Relaxed structures: P4mm PbTiO3(100) on Pm-3m CsPbCl3(100)

2 cells of PbTiO3(100) on 1 of CsPbCl3(100), with [01-1] along [010]; the film is strained by +2.1% and −3.8% in the plane and +0.7% along its normal. The learned potential PET-MAD placed the film on the substrate, for up to three pairs of terminations. DFT then relaxed up to 6 Å on each side of the interface, with the rest of the substrate held and the rest of the film rigid, and the same atoms of each slab alone.

The interface (12 Cl, 4 Cs, 30 O, 14 Pb and 10 Ti atoms), relaxed in r2SCAN+rVV10:
70
Lattice="5.6251 0 0 0 5.6251 0 0 0 53.76" pbc="T T F"
Cl 2.775 2.801 7.211
Cs 5.617 5.624 7.756
Pb 2.801 2.815 9.982
Cl 2.793 0.001 10.115
Cl 5.617 2.798 10.12
Cs 0 0 12.907
Cl 2.813 2.813 12.907
Cl 2.813 0 15.719
Cl 0 2.813 15.719
Pb 2.813 2.813 15.719
Cs 0 0 18.532
Cl 2.813 2.813 18.532
Cl 2.813 0 21.345
Cl 0 2.813 21.345
Pb 2.813 2.813 21.345
Cs 0.004 5.596 23.981
Cl 2.815 2.84 24.164
Cl 0.005 2.716 26.503
Cl 2.82 5.624 26.494
Pb 2.815 2.87 27.031
O 1.44 1.351 29.034
O 4.199 1.353 29.041
O 1.438 4.114 28.993
O 4.208 4.119 28.989
Ti 2.812 0.155 29.069
Ti 0 2.969 29.061
Pb 5.608 0.243 30.838
O 0.017 2.728 30.937
Pb 2.794 3.032 30.911
O 2.826 5.502 30.941
Ti 2.798 0.154 32.908
O 1.415 1.327 32.88
O 4.251 1.32 32.897
Ti 5.61 2.97 32.911
O 1.438 4.133 32.915
O 4.226 4.14 32.898
Pb 5.53 0.279 34.847
O 0.052 2.688 34.848
Pb 2.718 3.091 34.847
O 2.864 5.501 34.848
Ti 2.788 0.153 36.805
O 1.409 1.296 36.808
O 4.272 1.3 36.806
Ti 5.6 2.966 36.805
O 1.459 4.113 36.806
O 4.221 4.109 36.808
Pb 5.53 0.279 38.768
O 0.052 2.688 38.769
Pb 2.718 3.091 38.768
O 2.864 5.501 38.769
Ti 2.788 0.153 40.726
O 1.409 1.296 40.729
O 4.272 1.3 40.727
Ti 5.6 2.966 40.726
O 1.459 4.113 40.727
O 4.221 4.109 40.729
Pb 5.577 0.29 42.639
Pb 2.764 3.103 42.639
O 0.034 2.679 42.666
O 2.846 5.491 42.666
Ti 2.789 0.138 44.686
O 1.372 1.287 44.658
O 4.288 1.287 44.663
Ti 5.601 2.951 44.686
O 1.476 4.1 44.663
O 4.184 4.099 44.658
Pb 5.535 0.416 46.488
O 0.052 2.677 46.535
Pb 2.723 3.229 46.488
O 2.865 5.489 46.535

The strained slab of P4mm PbTiO3(100) alone (30 O, 10 Pb and 10 Ti atoms), relaxed in r2SCAN+rVV10:
50
Lattice="5.6251 0 0 0 5.6251 0 0 0 30.72" pbc="T T F"
O 1.419 1.315 6.588
O 4.223 1.314 6.593
O 1.41 4.127 6.593
O 4.232 4.128 6.588
Ti 2.815 0.135 6.72
Ti 0.002 2.948 6.72
Pb 5.617 0.189 8.38
Pb 2.804 3.001 8.38
O 0.013 2.73 8.529
O 2.825 5.542 8.529
Ti 2.799 0.166 10.529
O 1.417 1.333 10.488
O 4.245 1.327 10.508
Ti 5.612 2.979 10.529
O 1.433 4.139 10.508
O 4.23 4.146 10.488
Pb 5.53 0.281 12.447
O 0.051 2.691 12.447
Pb 2.717 3.094 12.447
O 2.864 5.504 12.447
Ti 2.787 0.156 14.404
O 1.408 1.299 14.407
O 4.271 1.303 14.406
Ti 5.6 2.968 14.404
O 1.459 4.115 14.406
O 4.221 4.112 14.407
Pb 5.53 0.281 16.368
O 0.051 2.691 16.368
Pb 2.717 3.094 16.368
O 2.864 5.504 16.368
Ti 2.787 0.156 18.325
O 1.408 1.299 18.328
O 4.271 1.303 18.327
Ti 5.6 2.968 18.325
O 1.459 4.115 18.327
O 4.221 4.112 18.328
Pb 5.576 0.293 20.238
Pb 2.764 3.106 20.238
O 0.033 2.682 20.266
O 2.846 5.494 20.266
Ti 2.788 0.141 22.285
O 1.371 1.29 22.258
O 4.288 1.29 22.263
Ti 5.601 2.954 22.285
O 1.475 4.102 22.263
O 4.184 4.102 22.258
Pb 5.535 0.419 24.088
O 0.052 2.68 24.135
Pb 2.723 3.231 24.088
O 2.864 5.492 24.135

The interface (12 Cl, 4 Cs, 30 O, 14 Pb and 10 Ti atoms), relaxed in r2SCAN+rVV10:
70
Lattice="5.6251 0 0 0 5.6251 0 0 0 53.76" pbc="T T F"
Pb 2.801 2.806 7.053
Cl 5.622 2.8 7.446
Cl 2.805 5.62 7.446
Cl 2.81 2.803 9.728
Cs 5.623 5.618 9.775
Cl 2.813 0 12.599
Cl 0 2.813 12.599
Pb 2.813 2.813 12.599
Cs 0 0 15.411
Cl 2.813 2.813 15.411
Cl 2.813 0 18.224
Cl 0 2.813 18.224
Pb 2.813 2.813 18.224
Cs 0 0 21.036
Cl 2.813 2.813 21.036
Cl 2.804 5.575 23.514
Cl 5.622 2.674 23.744
Pb 2.809 2.801 23.848
Cs 5.623 5.339 26.17
Cl 2.812 3.475 26.642
O 1.39 5.32 29.043
O 4.228 5.316 29.059
Ti 2.799 4.161 29.18
O 1.375 2.49 29.25
O 4.246 2.487 29.251
Ti 5.62 1.299 29.359
Pb 2.796 1.427 30.995
Pb 5.591 4.133 30.959
O 0.006 1.013 31.142
O 2.812 3.962 31.056
O 1.422 2.5 33.046
O 4.223 2.509 33.02
Ti 5.602 1.327 33.11
Ti 2.787 4.162 33.071
O 1.403 5.317 33.089
O 4.234 5.314 33.102
O 0.041 1.054 35.015
Pb 2.707 1.456 35.015
O 2.853 3.866 35.015
Pb 5.519 4.269 35.015
Ti 5.59 1.331 36.972
O 1.449 2.478 36.974
O 4.21 2.474 36.975
Ti 2.777 4.143 36.972
O 1.398 5.287 36.975
O 4.261 5.29 36.974
O 0.041 1.054 38.936
Pb 2.707 1.456 38.936
O 2.853 3.866 38.936
Pb 5.519 4.269 38.936
Ti 5.59 1.331 40.894
O 1.449 2.478 40.895
O 4.21 2.474 40.897
Ti 2.777 4.143 40.894
O 1.398 5.287 40.897
O 4.261 5.29 40.895
O 0.023 1.044 42.834
Pb 2.753 1.468 42.806
O 2.836 3.857 42.834
Pb 5.566 4.281 42.806
O 1.465 2.465 44.831
O 4.174 2.465 44.826
O 1.361 5.277 44.826
O 4.278 5.277 44.831
Ti 5.591 1.316 44.853
Ti 2.778 4.129 44.853
O 0.041 1.042 46.703
Pb 2.712 1.594 46.656
O 2.854 3.855 46.703
Pb 5.525 4.406 46.656

The interface (12 Cl, 4 Cs, 30 O, 14 Pb and 10 Ti atoms), relaxed in r2SCAN+rVV10:
70
Lattice="5.6251 0 0 0 5.6251 0 0 0 53.76" pbc="T T F"
Cl 2.775 2.801 6.915
Cs 5.617 5.624 7.459
Pb 2.801 2.815 9.685
Cl 2.793 0.001 9.819
Cl 5.617 2.798 9.823
Cs 0 0 12.61
Cl 2.813 2.813 12.61
Cl 2.813 0 15.423
Cl 0 2.813 15.423
Pb 2.813 2.813 15.423
Cs 0 0 18.235
Cl 2.813 2.813 18.235
Cl 2.813 0 21.048
Cl 0 2.813 21.048
Pb 2.813 2.813 21.048
Cs 5.598 5.624 23.746
Cl 2.885 2.871 23.887
Cl 2.751 0.089 26.166
Cl 0.089 2.825 26.181
Pb 2.798 2.772 26.676
O 2.259 2.127 29.218
Pb 5.46 2.593 29.313
O 5.527 4.904 29.316
Pb 2.352 5.425 29.318
O 3.926 0.835 31.089
O 3.86 3.639 31.135
Ti 5.281 5.207 31.138
O 1.193 0.675 31.235
Ti 2.51 2.392 31.173
O 1.002 3.467 31.243
O 2.54 2.129 33.146
Pb 5.274 2.526 33.177
O 5.32 4.935 33.157
Pb 2.429 5.328 33.176
O 1.138 0.737 35.096
O 3.9 0.734 35.098
Ti 2.466 2.403 35.095
O 1.087 3.546 35.098
O 3.951 3.55 35.096
Ti 5.279 5.215 35.095
O 2.543 2.126 37.059
Pb 5.209 2.528 37.058
O 5.356 4.938 37.059
Pb 2.396 5.341 37.058
O 1.138 0.737 39.017
O 3.9 0.734 39.019
Ti 2.466 2.403 39.016
O 1.087 3.546 39.019
O 3.951 3.55 39.017
Ti 5.279 5.215 39.016
O 2.543 2.126 40.98
Pb 5.209 2.528 40.979
O 5.356 4.938 40.98
Pb 2.396 5.341 40.979
O 1.115 0.753 42.91
O 3.906 0.758 42.93
Ti 2.477 2.408 42.896
O 1.093 3.571 42.93
O 3.928 3.566 42.91
Ti 5.29 5.221 42.896
O 2.505 2.159 44.89
O 5.317 4.972 44.89
Pb 5.302 2.453 45.034
Pb 2.49 5.265 45.034
Ti 2.496 2.388 46.702
Ti 5.309 5.2 46.702
O 1.091 0.755 46.837
O 3.914 0.754 46.84
O 1.101 3.567 46.84
O 3.904 3.567 46.837

The strained slab of P4mm PbTiO3(100) alone (30 O, 10 Pb and 10 Ti atoms), relaxed in r2SCAN+rVV10:
50
Lattice="5.6251 0 0 0 5.6251 0 0 0 30.72" pbc="T T F"
O 2.787 2.131 6.59
Pb 5.174 2.641 6.588
O 5.034 4.941 6.588
Pb 2.639 5.453 6.589
O 1.242 3.761 8.346
O 0.966 0.942 8.358
Ti 2.489 2.409 8.429
Ti 5.316 5.222 8.429
O 3.71 0.574 8.534
O 4.117 3.388 8.534
O 2.503 2.14 10.437
O 5.358 4.948 10.438
Pb 5.261 2.514 10.488
Pb 2.463 5.33 10.482
O 1.141 0.748 12.389
O 3.903 0.744 12.39
Ti 2.469 2.413 12.387
O 1.09 3.557 12.39
O 3.954 3.561 12.389
Ti 5.282 5.226 12.387
O 2.546 2.137 14.351
Pb 5.212 2.539 14.35
O 5.358 4.949 14.351
Pb 2.399 5.352 14.35
O 1.141 0.748 16.31
O 3.903 0.744 16.311
Ti 2.469 2.413 16.308
O 1.09 3.557 16.311
O 3.954 3.561 16.31
Ti 5.282 5.226 16.308
O 2.546 2.137 18.272
Pb 5.212 2.539 18.271
O 5.358 4.949 18.272
Pb 2.399 5.352 18.271
O 1.118 0.764 20.202
O 3.909 0.769 20.222
Ti 2.48 2.419 20.188
O 1.096 3.581 20.222
O 3.931 3.576 20.202
Ti 5.293 5.231 20.188
O 2.507 2.17 22.182
O 5.32 4.982 22.182
Pb 5.305 2.463 22.326
Pb 2.492 5.276 22.326
Ti 2.499 2.398 23.994
Ti 5.311 5.211 23.994
O 1.094 0.765 24.13
O 3.917 0.765 24.132
O 1.104 3.577 24.132
O 3.907 3.578 24.13
